Relaxed structures from a DFT study of an adlayer of atomic C on W(110)

They can include metastable forms and reference structures, such as a clean host or a free molecule. Learned potentials proposed many of the starting structures, and made any amorphous part.

A slab (CW64), relaxed in rev-vdW-DF2 with the first 32 atoms held:
65
Lattice="10.9878 0 0 -3.6626 10.3594 0 0 0 22.5" pbc="T T F"
W 0 0 6
W 2.747 0 6
W 5.494 0 6
W 8.241 0 6
W -0.916 2.59 6
W 1.831 2.59 6
W 4.578 2.59 6
W 7.325 2.59 6
W -1.831 5.18 6
W 0.916 5.18 6
W 3.663 5.18 6
W 6.41 5.18 6
W -2.747 7.769 6
W 0 7.769 6
W 2.747 7.769 6
W 5.494 7.769 6
W 0.916 1.295 8.243
W 3.663 1.295 8.243
W 6.41 1.295 8.243
W 9.156 1.295 8.243
W 0 3.885 8.243
W 2.747 3.885 8.243
W 5.494 3.885 8.243
W 8.241 3.885 8.243
W -0.916 6.475 8.243
W 1.831 6.475 8.243
W 4.578 6.475 8.243
W 7.325 6.475 8.243
W -1.831 9.064 8.243
W 0.916 9.064 8.243
W 3.663 9.064 8.243
W 6.41 9.064 8.243
W -0.89 2.626 10.449
W 2.721 7.733 10.449
W -0.008 0.021 10.507
W 2.747 0 10.485
W 8.241 0 10.506
W 1.855 2.589 10.488
W 4.605 2.571 10.493
W 7.348 2.589 10.507
W -1.84 5.202 10.488
W 0.916 5.18 10.479
W 3.671 5.158 10.488
W 6.41 5.18 10.485
W -0.023 7.77 10.488
W 5.471 7.77 10.507
W 8.214 7.788 10.493
W 1.839 10.338 10.507
W 6.478 1.246 12.658
W 1.021 1.321 12.665
W 3.707 1.29 12.673
W 9.371 1.597 12.7
W 5.513 3.844 12.673
W 0.043 3.946 12.664
W 2.778 3.863 12.672
W 8.23 3.991 12.665
W 1.788 6.413 12.664
W 4.589 6.368 12.665
W -0.947 6.496 12.672
W 7.306 6.515 12.673
W 3.449 8.762 12.7
W 0.811 9.039 12.665
W -1.876 9.069 12.673
W 6.341 9.113 12.658
C 8.241 0 13.099

A slab (CW64), relaxed in rev-vdW-DF2 with the first 32 atoms held:
65
Lattice="10.9878 0 0 -3.6626 10.3594 0 0 0 22.5" pbc="T T F"
W 0 0 6
W 2.747 0 6
W 5.494 0 6
W 8.241 0 6
W -0.916 2.59 6
W 1.831 2.59 6
W 4.578 2.59 6
W 7.325 2.59 6
W -1.831 5.18 6
W 0.916 5.18 6
W 3.663 5.18 6
W 6.41 5.18 6
W -2.747 7.769 6
W 0 7.769 6
W 2.747 7.769 6
W 5.494 7.769 6
W 0.916 1.295 8.243
W 3.663 1.295 8.243
W 6.41 1.295 8.243
W 9.156 1.295 8.243
W 0 3.885 8.243
W 2.747 3.885 8.243
W 5.494 3.885 8.243
W 8.241 3.885 8.243
W -0.916 6.475 8.243
W 1.831 6.475 8.243
W 4.578 6.475 8.243
W 7.325 6.475 8.243
W -1.831 9.064 8.243
W 0.916 9.064 8.243
W 3.663 9.064 8.243
W 6.41 9.064 8.243
W 4.604 2.626 10.45
W 8.215 7.733 10.449
W 2.746 -0.001 10.507
W 5.485 0.021 10.507
W 8.241 0 10.485
W -0.889 2.571 10.493
W 1.854 2.589 10.507
W 7.348 2.589 10.488
W -1.823 5.158 10.488
W 0.916 5.179 10.485
W 3.654 5.201 10.488
W 6.409 5.179 10.478
W -0.023 7.769 10.507
W 2.721 7.788 10.493
W 5.471 7.77 10.488
W -3.655 10.338 10.507
W 0.983 1.247 12.658
W 6.513 1.319 12.665
W 9.201 1.29 12.673
W 3.876 1.596 12.701
W 0.019 3.843 12.673
W 5.536 3.945 12.664
W 8.272 3.862 12.672
W 2.736 3.991 12.665
W -0.904 6.366 12.666
W 7.281 6.412 12.664
W 1.812 6.515 12.673
W 4.547 6.496 12.672
W -2.047 8.76 12.699
W 6.304 9.039 12.666
W 0.848 9.112 12.659
W 3.617 9.069 12.673
C -0.917 10.358 13.099

A slab (C4W64), relaxed in rev-vdW-DF2 with the first 32 atoms held:
68
Lattice="10.9878 0 0 -3.6626 10.3594 0 0 0 22.5" pbc="T T F"
W 0 0 6
W 2.747 0 6
W 5.494 0 6
W 8.241 0 6
W -0.916 2.59 6
W 1.831 2.59 6
W 4.578 2.59 6
W 7.325 2.59 6
W -1.831 5.18 6
W 0.916 5.18 6
W 3.663 5.18 6
W 6.41 5.18 6
W -2.747 7.769 6
W 0 7.769 6
W 2.747 7.769 6
W 5.494 7.769 6
W 0.916 1.295 8.243
W 3.663 1.295 8.243
W 6.41 1.295 8.243
W 9.156 1.295 8.243
W 0 3.885 8.243
W 2.747 3.885 8.243
W 5.494 3.885 8.243
W 8.241 3.885 8.243
W -0.916 6.475 8.243
W 1.831 6.475 8.243
W 4.578 6.475 8.243
W 7.325 6.475 8.243
W -1.831 9.064 8.243
W 0.916 9.064 8.243
W 3.663 9.064 8.243
W 6.41 9.064 8.243
W 0 -0.001 10.547
W 2.745 0.049 10.468
W 5.493 0 10.476
W 7.327 2.541 10.469
W -0.916 2.589 10.547
W 1.829 2.638 10.469
W 4.578 2.59 10.476
W 6.411 5.13 10.469
W -1.832 5.18 10.547
W 0.914 5.229 10.469
W 3.662 5.18 10.476
W 5.496 7.72 10.468
W -2.747 7.769 10.546
W -0.002 7.818 10.468
W 2.747 7.769 10.476
W 4.58 10.31 10.469
W 6.376 1.225 12.68
W 3.695 1.363 12.68
W 5.461 3.815 12.68
W 2.779 3.953 12.68
W 4.544 6.405 12.679
W 1.863 6.543 12.679
W 3.629 8.995 12.68
W 0.948 9.133 12.679
W 9.13 0.825 12.758
W 0.94 1.765 12.76
W 8.215 3.414 12.759
W 0.025 4.354 12.758
W 7.299 6.004 12.758
W -0.891 6.944 12.758
W 6.383 8.595 12.758
W -1.806 9.534 12.758
C 0 0 13.124
C -0.916 2.589 13.132
C 9.155 5.179 13.125
C -2.748 7.769 13.128

A slab (C4W64), relaxed in rev-vdW-DF2 with the first 32 atoms held:
68
Lattice="10.9878 0 0 -3.6626 10.3594 0 0 0 22.5" pbc="T T F"
W 0 0 6
W 2.747 0 6
W 5.494 0 6
W 8.241 0 6
W -0.916 2.59 6
W 1.831 2.59 6
W 4.578 2.59 6
W 7.325 2.59 6
W -1.831 5.18 6
W 0.916 5.18 6
W 3.663 5.18 6
W 6.41 5.18 6
W -2.747 7.769 6
W 0 7.769 6
W 2.747 7.769 6
W 5.494 7.769 6
W 0.916 1.295 8.243
W 3.663 1.295 8.243
W 6.41 1.295 8.243
W 9.156 1.295 8.243
W 0 3.885 8.243
W 2.747 3.885 8.243
W 5.494 3.885 8.243
W 8.241 3.885 8.243
W -0.916 6.475 8.243
W 1.831 6.475 8.243
W 4.578 6.475 8.243
W 7.325 6.475 8.243
W -1.831 9.064 8.243
W 0.916 9.064 8.243
W 3.663 9.064 8.243
W 6.41 9.064 8.243
W 0 0 10.548
W 2.751 0.042 10.476
W 5.494 0 10.475
W -0.876 2.596 10.518
W 1.85 2.621 10.489
W 4.59 2.577 10.49
W 7.364 2.565 10.453
W 6.403 5.124 10.462
W -1.831 5.18 10.543
W 0.922 5.235 10.462
W 3.663 5.18 10.475
W 5.475 7.739 10.489
W -0.039 7.794 10.453
W 2.734 7.783 10.49
W 8.201 7.763 10.518
W 4.575 10.318 10.476
W 9.139 0.947 12.711
W 6.434 1.294 12.686
W 8.299 3.676 12.656
W 5.46 3.818 12.666
W 2.824 3.934 12.679
W 4.501 6.425 12.679
W 1.865 6.541 12.666
W -0.973 6.684 12.657
W 0.891 9.065 12.686
W -1.814 9.413 12.711
W 3.713 1.315 12.76
W 0.953 1.75 12.784
W 0.141 4.338 12.761
W 7.184 6.022 12.761
W 6.371 8.609 12.783
W 3.612 9.045 12.76
C 0 0 13.02
C -0.909 2.685 13.212
C 8.234 7.675 13.211
C 5.493 0.001 13.85

A slab (C4W64), relaxed in rev-vdW-DF2 with the first 32 atoms held:
68
Lattice="10.9878 0 0 -3.6626 10.3594 0 0 0 22.5" pbc="T T F"
W 0 0 6
W 2.747 0 6
W 5.494 0 6
W 8.241 0 6
W -0.916 2.59 6
W 1.831 2.59 6
W 4.578 2.59 6
W 7.325 2.59 6
W -1.831 5.18 6
W 0.916 5.18 6
W 3.663 5.18 6
W 6.41 5.18 6
W -2.747 7.769 6
W 0 7.769 6
W 2.747 7.769 6
W 5.494 7.769 6
W 0.916 1.295 8.243
W 3.663 1.295 8.243
W 6.41 1.295 8.243
W 9.156 1.295 8.243
W 0 3.885 8.243
W 2.747 3.885 8.243
W 5.494 3.885 8.243
W 8.241 3.885 8.243
W -0.916 6.475 8.243
W 1.831 6.475 8.243
W 4.578 6.475 8.243
W 7.325 6.475 8.243
W -1.831 9.064 8.243
W 0.916 9.064 8.243
W 3.663 9.064 8.243
W 6.41 9.064 8.243
W 2.724 0.032 10.432
W 6.42 5.131 10.417
W 5.486 0.004 10.501
W 7.334 2.539 10.494
W -0.894 2.595 10.517
W 1.842 2.634 10.476
W 4.582 2.584 10.467
W -1.813 5.186 10.529
W 0.93 5.23 10.476
W 3.668 5.176 10.489
W 5.499 7.73 10.495
W -0.02 7.818 10.5
W 2.75 7.773 10.479
W 8.219 7.768 10.508
W 4.563 10.326 10.479
W 7.304 10.35 10.559
W 8.268 3.687 12.643
W 9.113 0.92 12.733
W 3.645 1.291 12.692
W 6.372 1.255 12.744
W 0.939 1.74 12.729
W 5.507 3.834 12.686
W 7.255 6.08 12.697
W 4.531 6.414 12.663
W 1.863 6.546 12.677
W -0.99 6.71 12.723
W 3.636 9.035 12.679
W 0.94 9.081 12.651
W -1.827 9.361 12.714
W 2.831 3.94 12.753
W 0.139 4.349 12.766
W 6.42 8.577 12.84
C 7.317 10.353 12.99
C -0.931 2.682 13.121
C 8.26 7.673 13.466
C 4.642 2.518 13.875

A slab (C6W64), relaxed in rev-vdW-DF2 with the first 32 atoms held:
70
Lattice="10.9878 0 0 -3.6626 10.3594 0 0 0 22.5" pbc="T T F"
W 0 0 6
W 2.747 0 6
W 5.494 0 6
W 8.241 0 6
W -0.916 2.59 6
W 1.831 2.59 6
W 4.578 2.59 6
W 7.325 2.59 6
W -1.831 5.18 6
W 0.916 5.18 6
W 3.663 5.18 6
W 6.41 5.18 6
W -2.747 7.769 6
W 0 7.769 6
W 2.747 7.769 6
W 5.494 7.769 6
W 0.916 1.295 8.243
W 3.663 1.295 8.243
W 6.41 1.295 8.243
W 9.156 1.295 8.243
W 0 3.885 8.243
W 2.747 3.885 8.243
W 5.494 3.885 8.243
W 8.241 3.885 8.243
W -0.916 6.475 8.243
W 1.831 6.475 8.243
W 4.578 6.475 8.243
W 7.325 6.475 8.243
W -1.831 9.064 8.243
W 0.916 9.064 8.243
W 3.663 9.064 8.243
W 6.41 9.064 8.243
W 2.746 0.02 10.448
W 0.914 5.199 10.448
W 6.412 5.16 10.448
W 4.581 10.34 10.448
W 0.001 0 10.546
W 5.494 0 10.503
W -0.915 2.59 10.543
W 1.841 2.627 10.481
W 4.579 2.59 10.471
W 7.317 2.553 10.481
W -1.831 5.18 10.546
W 3.663 5.18 10.503
W 5.486 7.733 10.481
W -2.746 7.769 10.543
W 0.009 7.806 10.481
W 2.748 7.77 10.471
W 9.139 0.847 12.74
W 3.672 1.314 12.713
W 6.363 1.261 12.729
W 2.797 3.92 12.729
W 5.488 3.866 12.713
W 0.021 4.335 12.74
W 7.308 6.027 12.74
W 4.532 6.44 12.729
W 1.841 6.494 12.713
W 3.656 9.045 12.713
W 0.966 9.1 12.729
W -1.81 9.514 12.74
W 0.933 1.763 12.758
W 8.226 3.418 12.758
W -0.898 6.943 12.758
W 6.395 8.598 12.758
C 0.002 0.001 13.066
C -1.83 5.181 13.066
C -0.914 2.591 13.187
C -2.745 7.77 13.187
C 4.581 2.589 13.903
C 2.75 7.769 13.903

A slab (C6W64), relaxed in rev-vdW-DF2 with the first 32 atoms held:
70
Lattice="10.9878 0 0 -3.6626 10.3594 0 0 0 22.5" pbc="T T F"
W 0 0 6
W 2.747 0 6
W 5.494 0 6
W 8.241 0 6
W -0.916 2.59 6
W 1.831 2.59 6
W 4.578 2.59 6
W 7.325 2.59 6
W -1.831 5.18 6
W 0.916 5.18 6
W 3.663 5.18 6
W 6.41 5.18 6
W -2.747 7.769 6
W 0 7.769 6
W 2.747 7.769 6
W 5.494 7.769 6
W 0.916 1.295 8.243
W 3.663 1.295 8.243
W 6.41 1.295 8.243
W 9.156 1.295 8.243
W 0 3.885 8.243
W 2.747 3.885 8.243
W 5.494 3.885 8.243
W 8.241 3.885 8.243
W -0.916 6.475 8.243
W 1.831 6.475 8.243
W 4.578 6.475 8.243
W 7.325 6.475 8.243
W -1.831 9.064 8.243
W 0.916 9.064 8.243
W 3.663 9.064 8.243
W 6.41 9.064 8.243
W 2.765 0.002 10.44
W 6.396 5.189 10.379
W 8.26 0.001 10.504
W -0.903 2.592 10.47
W 1.876 2.585 10.499
W 4.621 2.572 10.49
W 7.34 2.586 10.476
W 3.645 5.149 10.514
W 0.875 5.188 10.496
W 9.125 5.208 10.463
W 2.721 7.741 10.536
W -0.043 7.768 10.468
W 5.479 7.77 10.498
W 8.218 7.787 10.484
W 0.026 0.008 10.555
W 1.861 10.342 10.553
W 8.234 3.869 12.64
W 4.465 6.49 12.634
W 3.784 0.997 12.73
W 9.259 1.255 12.651
W -0.272 4.022 12.712
W 5.676 4.105 12.679
W 7.227 6.288 12.655
W 0.89 8.544 12.736
W -1.823 9.347 12.732
W 3.728 9.305 12.735
W 6.509 1.623 12.831
W -1.099 6.616 12.765
W 6.406 8.772 12.793
W 1.17 1.817 12.855
W 3.169 3.646 12.882
W 1.661 5.831 12.915
C 0.058 0.161 12.979
C 2.707 7.557 13.031
C 1.883 10.248 13.003
C 8.245 7.749 13.573
C 4.794 2.554 13.656
C 1.398 3.818 13.798

A slab (C6W64), relaxed in rev-vdW-DF2 with the first 32 atoms held:
70
Lattice="10.9878 0 0 -3.6626 10.3594 0 0 0 22.5" pbc="T T F"
W 0 0 6
W 2.747 0 6
W 5.494 0 6
W 8.241 0 6
W -0.916 2.59 6
W 1.831 2.59 6
W 4.578 2.59 6
W 7.325 2.59 6
W -1.831 5.18 6
W 0.916 5.18 6
W 3.663 5.18 6
W 6.41 5.18 6
W -2.747 7.769 6
W 0 7.769 6
W 2.747 7.769 6
W 5.494 7.769 6
W 0.916 1.295 8.243
W 3.663 1.295 8.243
W 6.41 1.295 8.243
W 9.156 1.295 8.243
W 0 3.885 8.243
W 2.747 3.885 8.243
W 5.494 3.885 8.243
W 8.241 3.885 8.243
W -0.916 6.475 8.243
W 1.831 6.475 8.243
W 4.578 6.475 8.243
W 7.325 6.475 8.243
W -1.831 9.064 8.243
W 0.916 9.064 8.243
W 3.663 9.064 8.243
W 6.41 9.064 8.243
W 2.728 0.043 10.46
W 5.488 0.004 10.48
W 1.83 2.62 10.452
W 4.568 2.596 10.491
W 7.303 2.552 10.463
W 10.063 2.583 10.537
W -1.823 5.188 10.537
W 0.938 5.217 10.463
W 3.672 5.173 10.491
W 6.41 5.15 10.452
W 5.512 7.726 10.46
W -2.733 7.772 10.548
W 0.002 7.804 10.489
W 2.752 7.766 10.48
W 4.576 10.325 10.489
W 7.311 10.357 10.547
W 3.624 8.996 12.649
W 0.952 9.134 12.649
W 3.675 1.352 12.722
W 0.927 1.739 12.735
W 8.213 3.428 12.702
W 5.5 3.806 12.743
W 2.74 3.964 12.743
W 0.026 4.343 12.702
W 7.312 6.032 12.735
W 4.564 6.418 12.723
W 9.155 0.811 12.805
W 6.429 1.19 12.761
W 1.811 6.58 12.761
W -0.916 6.96 12.805
W 6.407 8.605 12.76
W -1.831 9.526 12.761
C 10.062 2.59 13.054
C -1.823 5.181 13.059
C 10.985 0 13.237
C -2.746 7.772 13.233
C 4.994 2.254 13.905
C 3.246 5.516 13.904

A slab (C8W64), relaxed in rev-vdW-DF2 with the first 32 atoms held:
72
Lattice="10.9878 0 0 -3.6626 10.3594 0 0 0 22.5" pbc="T T F"
W 0 0 6
W 2.747 0 6
W 5.494 0 6
W 8.241 0 6
W -0.916 2.59 6
W 1.831 2.59 6
W 4.578 2.59 6
W 7.325 2.59 6
W -1.831 5.18 6
W 0.916 5.18 6
W 3.663 5.18 6
W 6.41 5.18 6
W -2.747 7.769 6
W 0 7.769 6
W 2.747 7.769 6
W 5.494 7.769 6
W 0.916 1.295 8.243
W 3.663 1.295 8.243
W 6.41 1.295 8.243
W 9.156 1.295 8.243
W 0 3.885 8.243
W 2.747 3.885 8.243
W 5.494 3.885 8.243
W 8.241 3.885 8.243
W -0.916 6.475 8.243
W 1.831 6.475 8.243
W 4.578 6.475 8.243
W 7.325 6.475 8.243
W -1.831 9.064 8.243
W 0.916 9.064 8.243
W 3.663 9.064 8.243
W 6.41 9.064 8.243
W 7.348 2.599 10.428
W 2.775 0.006 10.454
W 8.254 0.005 10.471
W -0.898 2.573 10.488
W 1.854 2.569 10.495
W 4.646 2.595 10.523
W 0.891 5.15 10.521
W 3.648 5.177 10.475
W 6.393 5.205 10.495
W 9.135 5.193 10.462
W -0.039 7.74 10.469
W 2.692 7.772 10.501
W 5.478 7.785 10.502
W 8.216 7.775 10.485
W 1.846 10.348 10.521
W -3.644 10.346 10.555
W 9.294 1.145 12.624
W 3.766 0.983 12.698
W 6.536 1.716 12.715
W 3.049 3.714 12.694
W 8.18 3.936 12.651
W 4.269 6.605 12.66
W 0.85 8.637 12.704
W -1.863 9.229 12.661
W 3.688 9.367 12.712
W 1.151 1.657 12.847
W -1.116 6.503 12.752
W -0.275 3.891 12.864
W 5.782 4.512 12.936
W 1.57 5.903 12.882
W 6.462 8.346 12.907
C 7.305 10.298 12.917
C 4.803 2.745 13.078
C 2.587 7.641 13.115
C 1.889 10.345 13.08
C -2.627 7.639 13.67
C 1.43 3.769 13.825
C 5.831 6.427 13.921
C -1.624 4.867 14.096
W 7.716 6.012 14.446

A slab (C8W64), relaxed in rev-vdW-DF2 with the first 32 atoms held:
72
Lattice="10.9878 0 0 -3.6626 10.3594 0 0 0 22.5" pbc="T T F"
W 0 0 6
W 2.747 0 6
W 5.494 0 6
W 8.241 0 6
W -0.916 2.59 6
W 1.831 2.59 6
W 4.578 2.59 6
W 7.325 2.59 6
W -1.831 5.18 6
W 0.916 5.18 6
W 3.663 5.18 6
W 6.41 5.18 6
W -2.747 7.769 6
W 0 7.769 6
W 2.747 7.769 6
W 5.494 7.769 6
W 0.916 1.295 8.243
W 3.663 1.295 8.243
W 6.41 1.295 8.243
W 9.156 1.295 8.243
W 0 3.885 8.243
W 2.747 3.885 8.243
W 5.494 3.885 8.243
W 8.241 3.885 8.243
W -0.916 6.475 8.243
W 1.831 6.475 8.243
W 4.578 6.475 8.243
W 7.325 6.475 8.243
W -1.831 9.064 8.243
W 0.916 9.064 8.243
W 3.663 9.064 8.243
W 6.41 9.064 8.243
W 7.331 2.6 10.437
W 9.146 5.176 10.441
W 6.425 5.256 10.436
W -0.027 7.741 10.449
W 0.013 0.03 10.513
W 8.247 0.007 10.524
W -0.882 2.604 10.523
W 1.876 2.572 10.498
W 4.615 2.573 10.47
W 0.895 5.155 10.52
W 3.664 5.159 10.489
W 5.448 7.778 10.467
W 8.202 7.788 10.503
W -0.905 10.338 10.457
W 1.841 10.341 10.543
W 2.719 7.732 10.573
W 9.268 1.28 12.646
W 8.145 3.926 12.637
W 3.752 0.956 12.729
W 6.492 1.652 12.741
W 5.698 4.279 12.687
W -1.155 6.551 12.691
C 8.049 7.565 12.707
W 0.83 8.584 12.739
W -1.855 9.378 12.68
W 3.101 3.68 12.771
W 4.429 6.541 12.779
W 6.35 8.754 12.753
W 3.655 9.358 12.778
W 1.137 1.825 12.884
W 1.592 5.859 12.872
C 2.633 7.581 12.935
C 0.043 0.137 13.008
W -0.382 4.008 12.963
C 1.856 10.282 13.148
C 4.765 2.627 13.375
C 1.393 3.828 13.816
W 7.191 6.221 13.892
C 9.04 5.145 14.033
C 5.54 7.528 14.121

A slab (C8W64), relaxed in rev-vdW-DF2 with the first 32 atoms held:
72
Lattice="10.9878 0 0 -3.6626 10.3594 0 0 0 22.5" pbc="T T F"
W 0 0 6
W 2.747 0 6
W 5.494 0 6
W 8.241 0 6
W -0.916 2.59 6
W 1.831 2.59 6
W 4.578 2.59 6
W 7.325 2.59 6
W -1.831 5.18 6
W 0.916 5.18 6
W 3.663 5.18 6
W 6.41 5.18 6
W -2.747 7.769 6
W 0 7.769 6
W 2.747 7.769 6
W 5.494 7.769 6
W 0.916 1.295 8.243
W 3.663 1.295 8.243
W 6.41 1.295 8.243
W 9.156 1.295 8.243
W 0 3.885 8.243
W 2.747 3.885 8.243
W 5.494 3.885 8.243
W 8.241 3.885 8.243
W -0.916 6.475 8.243
W 1.831 6.475 8.243
W 4.578 6.475 8.243
W 7.325 6.475 8.243
W -1.831 9.064 8.243
W 0.916 9.064 8.243
W 3.663 9.064 8.243
W 6.41 9.064 8.243
W 4.615 2.574 10.424
W 10.058 2.626 10.38
W 8.299 0.042 10.489
W 1.839 2.535 10.526
W 7.338 2.602 10.468
W 0.892 5.158 10.492
W 3.642 5.185 10.488
W 6.359 5.187 10.476
W 9.119 5.214 10.47
W 2.72 7.722 10.467
W 0.004 7.753 10.515
W 8.224 7.786 10.503
W -0.862 10.337 10.482
W 1.887 10.34 10.543
W 0.056 0.028 10.555
W 5.47 7.78 10.551
W 2.903 3.724 12.583
W 8.233 3.943 12.609
W 3.971 1.258 12.721
W 9.749 1.592 12.724
W 5.519 3.828 12.744
W -0.126 3.914 12.696
W -1.149 6.578 12.662
W 3.528 9.02 12.663
W 6.404 9.05 12.71
W 6.926 1.471 12.771
W 6.99 6.283 12.783
W 4.232 6.427 12.805
W 0.866 8.598 12.827
C 1.918 10.345 12.784
C 0.332 0.397 12.855
W -1.734 9.539 12.858
W 1.514 5.905 13.045
C 8.194 7.856 13.056
C 8.487 0.095 13.161
C 2.547 7.52 13.605
W 1.427 1.927 13.842
C 5.643 5.441 13.939
C 1.42 4.014 14.072
C 2.823 0.48 14.157

A slab (C8W64), relaxed in rev-vdW-DF2 with the first 32 atoms held:
72
Lattice="10.9878 0 0 -3.6626 10.3594 0 0 0 22.5" pbc="T T F"
W 0 0 6
W 2.747 0 6
W 5.494 0 6
W 8.241 0 6
W -0.916 2.59 6
W 1.831 2.59 6
W 4.578 2.59 6
W 7.325 2.59 6
W -1.831 5.18 6
W 0.916 5.18 6
W 3.663 5.18 6
W 6.41 5.18 6
W -2.747 7.769 6
W 0 7.769 6
W 2.747 7.769 6
W 5.494 7.769 6
W 0.916 1.295 8.243
W 3.663 1.295 8.243
W 6.41 1.295 8.243
W 9.156 1.295 8.243
W 0 3.885 8.243
W 2.747 3.885 8.243
W 5.494 3.885 8.243
W 8.241 3.885 8.243
W -0.916 6.475 8.243
W 1.831 6.475 8.243
W 4.578 6.475 8.243
W 7.325 6.475 8.243
W -1.831 9.064 8.243
W 0.916 9.064 8.243
W 3.663 9.064 8.243
W 6.41 9.064 8.243
W 7.308 2.524 10.424
W 4.585 2.551 10.44
W 6.408 5.184 10.45
W 0.001 7.807 10.433
W 0.043 0.019 10.53
W 2.755 0.019 10.458
W -0.905 2.587 10.489
W 1.836 2.611 10.492
W 0.865 5.199 10.508
W 9.122 5.185 10.458
W 2.747 7.728 10.539
W 5.485 7.751 10.487
W 8.228 7.765 10.549
W 4.618 10.35 10.496
W 3.63 5.141 10.55
W 1.868 10.333 10.554
W 8.143 3.621 12.621
W 5.424 3.921 12.596
W 9.318 1.208 12.652
W 3.821 1.257 12.73
W -0.997 6.681 12.691
W 4.58 6.676 12.73
W 6.428 8.827 12.707
W 3.715 9.291 12.71
W -1.746 9.537 12.73
W -0.336 4.057 12.805
C 3.639 4.815 12.819
W 7.261 6.081 12.823
W 0.931 8.522 12.753
C 1.833 10.267 12.789
W 6.56 1.564 12.932
W 1.236 1.923 12.911
W 1.82 5.671 12.908
C -2.741 7.819 12.907
C 0.125 0.222 13.065
C 2.698 7.525 13.139
C 9.005 5.143 13.647
C 1.281 3.788 13.982
C 5.079 2.429 14.098
W 3.258 3.397 14.191

A slab (C10W64), relaxed in rev-vdW-DF2 with the first 32 atoms held:
74
Lattice="10.9878 0 0 -3.6626 10.3594 0 0 0 22.5" pbc="T T F"
W 0 0 6
W 2.747 0 6
W 5.494 0 6
W 8.241 0 6
W -0.916 2.59 6
W 1.831 2.59 6
W 4.578 2.59 6
W 7.325 2.59 6
W -1.831 5.18 6
W 0.916 5.18 6
W 3.663 5.18 6
W 6.41 5.18 6
W -2.747 7.769 6
W 0 7.769 6
W 2.747 7.769 6
W 5.494 7.769 6
W 0.916 1.295 8.243
W 3.663 1.295 8.243
W 6.41 1.295 8.243
W 9.156 1.295 8.243
W 0 3.885 8.243
W 2.747 3.885 8.243
W 5.494 3.885 8.243
W 8.241 3.885 8.243
W -0.916 6.475 8.243
W 1.831 6.475 8.243
W 4.578 6.475 8.243
W 7.325 6.475 8.243
W -1.831 9.064 8.243
W 0.916 9.064 8.243
W 3.663 9.064 8.243
W 6.41 9.064 8.243
W 7.328 2.666 10.425
W -0.855 10.35 10.437
W 5.524 0.031 10.479
W 8.283 0.017 10.498
W 1.804 2.581 10.511
W 4.568 2.603 10.477
W 10.04 2.562 10.475
W 0.874 5.151 10.493
W 6.347 5.185 10.464
W 9.105 5.184 10.525
W -0.005 7.747 10.458
W 2.722 7.75 10.523
W -2.746 7.795 10.525
W 5.461 7.756 10.548
W -3.587 10.351 10.456
W 3.632 5.164 10.584
C 8.816 1.598 11.896
W 3.49 9.216 12.628
W 3.965 1.277 12.713
W 6.826 1.702 12.727
C 8.896 4.965 12.738
W 1.837 6.247 12.706
W 7.234 6.166 12.732
W 0.793 8.893 12.713
W 6.544 9.014 12.7
W 2.349 3.426 12.842
W -0.31 3.992 12.757
W 5.282 3.956 12.789
W -1.001 6.795 12.756
W -1.737 9.75 12.771
W 0.107 1.381 12.852
C 3.554 5.102 12.973
W 4.655 6.873 12.977
C -2.703 7.935 12.969
C 5.607 0.135 13.122
C 2.073 1.388 13.465
C 0.587 7.318 13.892
W 8.842 0.75 13.978
W 8.021 3.671 14.028
C 4.966 8.859 13.987
C 9.838 2.609 14.109
C 6.406 4.977 14.141

A slab (C10W64), relaxed in rev-vdW-DF2 with the first 32 atoms held:
74
Lattice="10.9878 0 0 -3.6626 10.3594 0 0 0 22.5" pbc="T T F"
W 0 0 6
W 2.747 0 6
W 5.494 0 6
W 8.241 0 6
W -0.916 2.59 6
W 1.831 2.59 6
W 4.578 2.59 6
W 7.325 2.59 6
W -1.831 5.18 6
W 0.916 5.18 6
W 3.663 5.18 6
W 6.41 5.18 6
W -2.747 7.769 6
W 0 7.769 6
W 2.747 7.769 6
W 5.494 7.769 6
W 0.916 1.295 8.243
W 3.663 1.295 8.243
W 6.41 1.295 8.243
W 9.156 1.295 8.243
W 0 3.885 8.243
W 2.747 3.885 8.243
W 5.494 3.885 8.243
W 8.241 3.885 8.243
W -0.916 6.475 8.243
W 1.831 6.475 8.243
W 4.578 6.475 8.243
W 7.325 6.475 8.243
W -1.831 9.064 8.243
W 0.916 9.064 8.243
W 3.663 9.064 8.243
W 6.41 9.064 8.243
W 5.518 0.028 10.431
W 7.319 2.639 10.404
W -0.034 7.753 10.428
W 2.634 7.822 10.414
W 0.103 0.005 10.456
W 1.81 2.589 10.528
W 4.556 2.609 10.53
W 10.034 2.576 10.548
W 6.41 5.145 10.455
W 0.943 5.176 10.53
W 3.674 5.208 10.512
W -2.753 7.792 10.53
W 4.609 10.347 10.519
W -0.838 10.356 10.461
W -1.827 5.176 10.55
W 5.456 7.71 10.589
C 9.662 0.746 11.907
C 3.861 7.019 11.864
W 6.649 1.434 12.636
W 5.417 3.968 12.729
W 7.244 6.192 12.693
W 0.874 8.855 12.72
W 3.522 9.075 12.723
W 6.572 9.062 12.705
W 4.065 1.165 12.802
W 8.212 3.445 12.825
W -0.086 4.087 12.763
W 2.121 6.205 12.83
W -0.939 6.929 12.804
W -1.674 9.746 12.806
W 0.349 1.523 12.941
W 2.564 3.417 12.889
C 9.09 5.208 12.858
C -2.711 7.967 12.972
C 1.992 10.295 13.543
C 2.258 1.408 13.636
C 3.782 4.992 13.55
W 4.86 6.834 13.592
W 8.879 0.744 13.835
C 9.816 2.607 13.894
C 0.738 7.137 13.888
C 5.051 8.89 14.129
